Relaxed structures: Pm-3m ScAl3(111) on Pnnm Ti2Se(010)

4 cells of ScAl3(111) on 3 of Ti2Se(010), with [1-21] along [001]; the film is strained by +3.0% and +1.5% in the plane and −0.9% along its normal. The learned potential PET-MAD placed the film on the substrate, for up to three pairs of terminations. DFT then relaxed up to 6 Å on each side of the interface, with the rest of the substrate held and the rest of the film rigid, and the same atoms of each slab alone.

The interface (60 Al, 20 Sc, 36 Se and 72 Ti atoms), relaxed in r2SCAN+rVV10:
188
Lattice="10.2932 0 0 0 11.706 0 0 0 38.4" pbc="T T F"
Se 3.429 9.589 6.741
Se 6.86 9.589 6.741
Se 10.291 9.589 6.741
Se 0.001 2.915 7.615
Se 3.432 2.915 7.615
Se 6.863 2.915 7.615
Ti 3.429 0.247 7.655
Ti 6.86 0.247 7.655
Ti 10.291 0.247 7.655
Ti 1.714 4.913 7.814
Ti 5.145 4.913 7.814
Ti 8.576 4.913 7.814
Ti 3.429 7.254 7.86
Ti 6.861 7.254 7.86
Ti 10.292 7.254 7.86
Ti 1.716 9.982 8.651
Ti 5.147 9.982 8.651
Ti 8.578 9.982 8.651
Ti 1.717 1.712 9.224
Ti 5.148 1.712 9.224
Ti 8.579 1.712 9.224
Ti 0.001 4.497 9.947
Ti 3.432 4.497 9.947
Ti 6.863 4.497 9.947
Ti 1.717 6.836 9.952
Ti 5.148 6.836 9.952
Ti 8.579 6.836 9.952
Se 0.001 8.696 10.167
Se 3.432 8.696 10.167
Se 6.863 8.696 10.167
Ti 3.429 11.366 10.479
Ti 6.86 11.366 10.479
Ti 10.291 11.366 10.479
Se 0.001 2.196 11.092
Se 3.432 2.196 11.092
Se 6.863 2.196 11.092
Se 1.714 5.067 11.862
Se 5.145 5.067 11.862
Se 8.576 5.067 11.862
Ti 1.715 9.481 11.865
Ti 5.146 9.481 11.865
Ti 8.577 9.481 11.865
Ti 0 6.928 12.327
Ti 3.431 6.928 12.327
Ti 6.862 6.928 12.327
Ti 1.716 1.075 12.665
Ti 5.147 1.075 12.665
Ti 8.578 1.075 12.665
Ti 0 3.646 13.143
Ti 3.431 3.646 13.143
Ti 6.862 3.646 13.143
Se 0 10.912 13.135
Se 3.431 10.912 13.135
Se 6.862 10.912 13.135
Se 1.716 8.041 13.944
Se 5.147 8.041 13.944
Se 8.578 8.041 13.944
Ti 1.716 5.505 14.542
Ti 5.147 5.505 14.542
Ti 8.578 5.505 14.542
Se 1.716 2.868 14.874
Se 5.147 2.868 14.874
Se 8.578 2.868 14.874
Ti 0 1.004 15.011
Ti 3.431 1.004 15.011
Ti 6.862 1.004 15.011
Ti 1.716 10.363 15.042
Ti 5.147 10.363 15.042
Ti 8.578 10.363 15.042
Ti 0.003 7.552 15.826
Ti 3.436 7.569 15.836
Ti 6.863 7.575 15.848
Ti 3.441 4.161 16.356
Ti 6.872 4.162 16.358
Ti 10.286 4.156 16.391
Ti 5.161 1.245 17.193
Ti 1.711 1.288 17.185
Ti 8.604 1.313 17.18
Ti 3.427 10.673 17.23
Ti 6.881 10.685 17.224
Ti 0.009 10.72 17.261
Se 1.706 8.824 17.363
Se 5.156 8.83 17.436
Se 8.593 8.827 17.385
Ti 1.74 6.191 17.639
Ti 5.141 6.195 17.641
Ti 8.563 6.193 17.647
Se 1.746 3.64 18.205
Se 5.173 3.592 18.162
Se 8.544 3.646 18.242
Se 3.391 0.644 19.143
Se 6.95 0.684 19.123
Se 0.016 0.772 19.237
Ti 0.024 8.09 19.155
Ti 3.357 8.203 19.218
Ti 6.923 8.249 19.294
Ti 8.722 10.511 19.54
Ti 1.606 10.474 19.604
Ti 5.205 10.55 19.615
Ti 3.561 4.752 19.68
Ti 0.018 4.691 19.762
Ti 6.715 4.78 19.758
Ti 5.167 2.065 20.125
Se 5.117 6.725 20.225
Ti 1.78 2.321 20.283
Se 1.758 6.485 20.283
Se 8.589 6.535 20.26
Ti 8.559 2.358 20.372
Al 10.251 9.153 21.803
Al 7.562 10.195 21.972
Al 5.07 0.049 22.248
Sc 10.228 0.262 22.179
Sc 5.057 8.778 22.197
Al 2.576 10.391 22.179
Al 0.081 3.157 22.264
Al 2.531 4.287 22.256
Al 7.743 4.356 22.275
Sc 10.283 6.184 22.388
Al 7.602 7.44 22.417
Al 7.476 1.301 22.477
Al 2.662 1.478 22.532
Sc 5.134 3.009 22.537
Al 5.307 5.779 22.465
Al 2.434 7.691 22.45
Al 0.857 10.301 24.541
Sc 8.588 2.968 24.634
Al 0.859 4.468 24.635
Sc 3.418 5.913 24.598
Al 8.568 5.925 24.646
Sc 8.617 8.862 24.601
Al 6.05 10.314 24.575
Sc 3.44 0.02 24.72
Al 8.61 0.046 24.666
Al 0.855 1.526 24.682
Al 6.001 1.49 24.746
Al 3.405 2.976 24.737
Al 0.86 7.401 24.723
Al 5.988 7.421 24.687
Al 3.492 8.855 24.697
Al 6.024 4.425 24.753
Al 1.723 0.059 27.009
Sc 6.873 0.06 27.014
Al 4.3 1.526 27.013
Al 9.445 1.527 27.017
Sc 1.727 2.986 27.014
Al 6.87 2.985 27.009
Al 4.298 4.453 27.017
Al 9.446 4.452 27.013
Al 1.723 5.912 27.009
Sc 6.873 5.913 27.014
Al 4.3 7.379 27.013
Al 9.445 7.38 27.017
Sc 1.727 8.839 27.014
Al 6.87 8.838 27.009
Al 4.298 10.306 27.017
Al 9.446 10.305 27.013
Sc 0.008 0.058 29.32
Sc 5.155 2.985 29.32
Sc 0.008 5.911 29.32
Sc 5.155 8.838 29.32
Al 5.176 0.058 29.371
Al 2.578 1.535 29.373
Al 7.723 1.515 29.373
Al 0.03 2.984 29.371
Al 2.576 4.442 29.373
Al 7.724 4.461 29.373
Al 5.176 5.911 29.371
Al 2.578 7.388 29.373
Al 7.723 7.368 29.373
Al 0.03 8.837 29.371
Al 2.576 10.295 29.373
Al 7.724 10.314 29.373
Sc 3.453 0.062 31.673
Al 8.553 0.063 31.732
Al 6.047 1.495 31.741
Al 0.897 1.553 31.738
Al 3.406 2.989 31.732
Sc 8.599 2.988 31.673
Al 0.901 4.421 31.741
Al 6.044 4.479 31.738
Sc 3.453 5.915 31.673
Al 8.553 5.916 31.732
Al 6.047 7.348 31.741
Al 0.897 7.405 31.738
Al 3.406 8.842 31.732
Sc 8.599 8.841 31.673
Al 0.901 10.274 31.741
Al 6.044 10.332 31.738

The strained slab of Pm-3m ScAl3(111) alone (60 Al and 20 Sc atoms), relaxed in r2SCAN+rVV10:
80
Lattice="10.2932 0 0 0 11.706 0 0 0 23.04" pbc="T T F"
Al 2.58 1.547 6.724
Al 7.726 1.484 6.724
Al 2.58 4.411 6.724
Al 7.726 4.473 6.724
Al 7.726 7.337 6.724
Al 2.58 7.4 6.724
Al 2.579 10.264 6.724
Al 7.726 10.326 6.724
Al 5.237 0.052 6.753
Al 0.09 2.979 6.753
Al 5.236 5.905 6.753
Al 0.09 8.832 6.753
Sc 0.029 0.052 6.878
Sc 5.176 2.979 6.878
Sc 0.029 5.905 6.878
Sc 5.176 8.832 6.878
Sc 3.473 0.052 9.185
Al 8.585 0.052 9.158
Al 0.913 1.537 9.151
Al 6.06 1.493 9.15
Al 3.439 2.979 9.158
Sc 8.619 2.979 9.186
Al 0.913 4.419 9.15
Al 6.059 4.463 9.151
Sc 3.473 5.905 9.186
Al 8.586 5.905 9.158
Al 6.06 7.346 9.15
Al 0.912 7.39 9.151
Al 3.439 8.832 9.158
Sc 8.619 8.832 9.186
Al 0.913 10.272 9.15
Al 6.059 10.316 9.151
Al 1.757 0.05 11.514
Sc 6.907 0.051 11.519
Al 4.334 1.517 11.518
Al 9.479 1.518 11.522
Sc 1.761 2.978 11.519
Al 6.904 2.977 11.514
Al 4.332 4.444 11.522
Al 9.481 4.444 11.518
Al 1.757 5.903 11.514
Sc 6.907 5.904 11.519
Al 4.334 7.37 11.518
Al 9.479 7.371 11.522
Sc 1.761 8.831 11.519
Al 6.904 8.83 11.514
Al 4.332 10.297 11.522
Al 9.481 10.297 11.518
Sc 0.042 0.05 13.825
Sc 5.189 2.976 13.825
Sc 0.042 5.903 13.825
Sc 5.189 8.829 13.825
Al 5.211 0.049 13.876
Al 2.612 1.526 13.878
Al 7.757 1.507 13.878
Al 0.064 2.976 13.876
Al 2.611 4.433 13.878
Al 7.758 4.453 13.878
Al 5.211 5.902 13.876
Al 2.612 7.379 13.878
Al 7.757 7.36 13.878
Al 0.064 8.829 13.876
Al 2.611 10.286 13.878
Al 7.758 10.306 13.878
Sc 3.487 0.053 16.178
Al 8.587 0.054 16.237
Al 0.931 1.544 16.243
Al 6.082 1.486 16.246
Al 3.441 2.981 16.237
Sc 8.634 2.98 16.178
Al 0.935 4.413 16.246
Al 6.078 4.471 16.243
Sc 3.487 5.906 16.178
Al 8.587 5.907 16.237
Al 6.082 7.34 16.246
Al 0.931 7.397 16.243
Al 3.441 8.834 16.237
Sc 8.634 8.833 16.178
Al 0.935 10.266 16.246
Al 6.078 10.323 16.243

The interface (60 Al, 20 Sc, 36 Se and 72 Ti atoms), relaxed in r2SCAN+rVV10:
188
Lattice="10.2932 0 0 0 11.706 0 0 0 38.4" pbc="T T F"
Se 1.715 5.044 6.811
Se 5.146 5.044 6.811
Se 8.577 5.044 6.811
Ti 1.711 9.221 6.958
Ti 5.142 9.221 6.958
Ti 8.573 9.221 6.958
Ti 0.001 6.844 7.543
Ti 3.432 6.844 7.543
Ti 6.863 6.844 7.543
Ti 1.716 1.283 7.856
Ti 5.147 1.283 7.856
Ti 8.578 1.283 7.856
Se 3.429 11.002 7.875
Se 6.86 11.002 7.875
Se 10.291 11.002 7.875
Ti -0.001 3.64 8.155
Ti 3.43 3.64 8.155
Ti 6.861 3.64 8.155
Se 1.717 8.017 9.028
Se 5.148 8.017 9.028
Se 8.579 8.017 9.028
Ti 1.716 5.486 9.524
Ti 5.147 5.486 9.524
Ti 8.578 5.486 9.524
Se 1.716 2.876 9.905
Se 5.147 2.876 9.905
Se 8.578 2.876 9.905
Ti 0 0.989 9.968
Ti 3.431 0.989 9.968
Ti 6.862 0.989 9.968
Ti 1.716 10.375 9.963
Ti 5.147 10.375 9.963
Ti 8.578 10.375 9.963
Ti 0.001 7.522 10.858
Ti 3.432 7.522 10.858
Ti 6.863 7.522 10.858
Ti 3.43 4.165 11.396
Ti 6.861 4.165 11.396
Ti 10.292 4.165 11.396
Ti 1.716 1.343 12.163
Ti 5.147 1.343 12.163
Ti 8.578 1.343 12.163
Ti 0 10.702 12.194
Ti 3.431 10.702 12.194
Ti 6.862 10.702 12.194
Se 1.716 8.838 12.331
Se 5.147 8.838 12.331
Se 8.578 8.838 12.331
Ti 1.716 6.201 12.663
Ti 5.147 6.201 12.663
Ti 8.578 6.201 12.663
Se 1.716 3.665 13.26
Se 5.147 3.665 13.26
Se 8.578 3.665 13.26
Se 0 0.794 14.07
Se 3.431 0.794 14.07
Se 6.862 0.794 14.07
Ti 0 8.06 14.062
Ti 3.431 8.06 14.062
Ti 6.862 8.06 14.062
Ti 1.716 10.631 14.539
Ti 5.147 10.631 14.539
Ti 8.578 10.631 14.539
Ti 0 4.778 14.878
Ti 3.431 4.778 14.878
Ti 6.862 4.778 14.878
Ti 1.717 2.207 15.326
Ti 5.146 2.206 15.331
Ti 8.562 2.205 15.324
Se 5.145 6.639 15.376
Se 8.59 6.643 15.368
Se 1.712 6.65 15.39
Se 0.014 9.503 16.149
Se 3.43 9.481 16.124
Se 6.875 9.506 16.12
Ti 3.426 0.348 16.696
Ti 6.833 0.348 16.69
Ti 0.014 0.355 16.704
Se 6.857 3.03 17.045
Se 3.431 3.075 17.014
Se 10.279 3.052 17.006
Ti 1.701 4.915 17.306
Ti 5.162 4.908 17.33
Ti 8.577 4.896 17.31
Ti 6.899 7.194 17.263
Ti 3.432 7.169 17.362
Ti 10.284 7.205 17.363
Ti 5.124 9.972 17.928
Ti 1.769 9.951 17.996
Ti 8.592 10.118 17.953
Ti 8.547 1.625 18.451
Ti 5.1 1.732 18.493
Ti 1.716 1.804 18.465
Ti 0.052 4.634 19.436
Se 6.933 8.77 19.384
Ti 6.952 4.366 19.525
Ti 3.429 4.664 19.453
Ti 5.394 6.739 19.573
Se 10.264 8.912 19.561
Se 3.528 8.695 19.662
Ti 3.43 11.395 19.733
Ti 8.567 6.812 19.779
Ti 1.652 6.917 19.838
Ti 6.546 11.217 19.838
Ti 0.311 11.475 19.764
Se 6.84 1.924 20.305
Se 10.218 2.24 20.262
Se 3.358 2.275 20.33
Al 2.054 5.281 22.031
Al 7.13 5.629 21.999
Al 6.959 8.463 22.095
Al 4.664 10.002 22.093
Sc 4.754 1.092 22.247
Al 4.718 4.211 22.152
Al 9.984 6.766 22.157
Sc 9.703 9.697 22.178
Al 1.969 11.264 22.177
Sc 9.718 3.96 22.332
Sc 4.397 7.016 22.253
Al 9.819 0.893 22.391
Al 1.95 8.338 22.362
Al 7.286 11.252 22.414
Al 1.979 2.396 22.498
Al 7.095 2.909 22.52
Al 5.522 5.5 24.518
Sc 8.083 6.958 24.509
Al 2.959 1.056 24.603
Sc 8.061 1.13 24.608
Al 5.464 2.55 24.634
Sc 2.932 4.03 24.569
Al 0.374 5.486 24.568
Al 2.895 6.938 24.619
Al 0.323 8.389 24.605
Al 5.498 8.403 24.591
Sc 2.939 9.836 24.566
Al 8.086 9.85 24.619
Al 0.372 11.272 24.622
Al 5.504 11.305 24.591
Al 0.328 2.547 24.655
Al 8.124 4.08 24.695
Sc 1.214 1.085 26.941
Al 6.357 1.084 26.937
Al 3.786 2.551 26.945
Al 8.934 2.551 26.941
Al 1.211 4.01 26.937
Sc 6.361 4.011 26.941
Al 3.787 5.477 26.941
Al 8.932 5.478 26.945
Sc 1.214 6.938 26.941
Al 6.357 6.937 26.937
Al 3.786 8.405 26.945
Al 8.934 8.404 26.941
Al 1.211 9.863 26.937
Sc 6.361 9.864 26.941
Al 3.787 11.33 26.941
Al 8.932 11.331 26.945
Sc 4.642 1.083 29.248
Sc 9.789 4.01 29.248
Sc 4.642 6.936 29.248
Sc 9.789 9.863 29.248
Al 9.81 1.083 29.299
Al 2.064 2.54 29.301
Al 7.212 2.56 29.3
Al 4.664 4.009 29.299
Al 2.065 5.486 29.3
Al 7.211 5.467 29.301
Al 9.81 6.936 29.299
Al 2.064 8.393 29.301
Al 7.212 8.413 29.3
Al 4.664 9.862 29.299
Al 2.065 11.339 29.3
Al 7.211 11.32 29.301
Sc 8.087 1.087 31.601
Sc 2.94 4.013 31.601
Sc 8.087 6.94 31.601
Sc 2.94 9.866 31.601
Al 2.894 1.088 31.66
Al 0.388 2.52 31.669
Al 5.531 2.578 31.665
Al 8.04 4.014 31.66
Al 5.535 5.447 31.669
Al 0.385 5.504 31.665
Al 2.894 6.941 31.66
Al 0.388 8.373 31.669
Al 5.531 8.431 31.665
Al 8.04 9.867 31.66
Al 5.535 11.3 31.669
Al 0.385 11.357 31.665
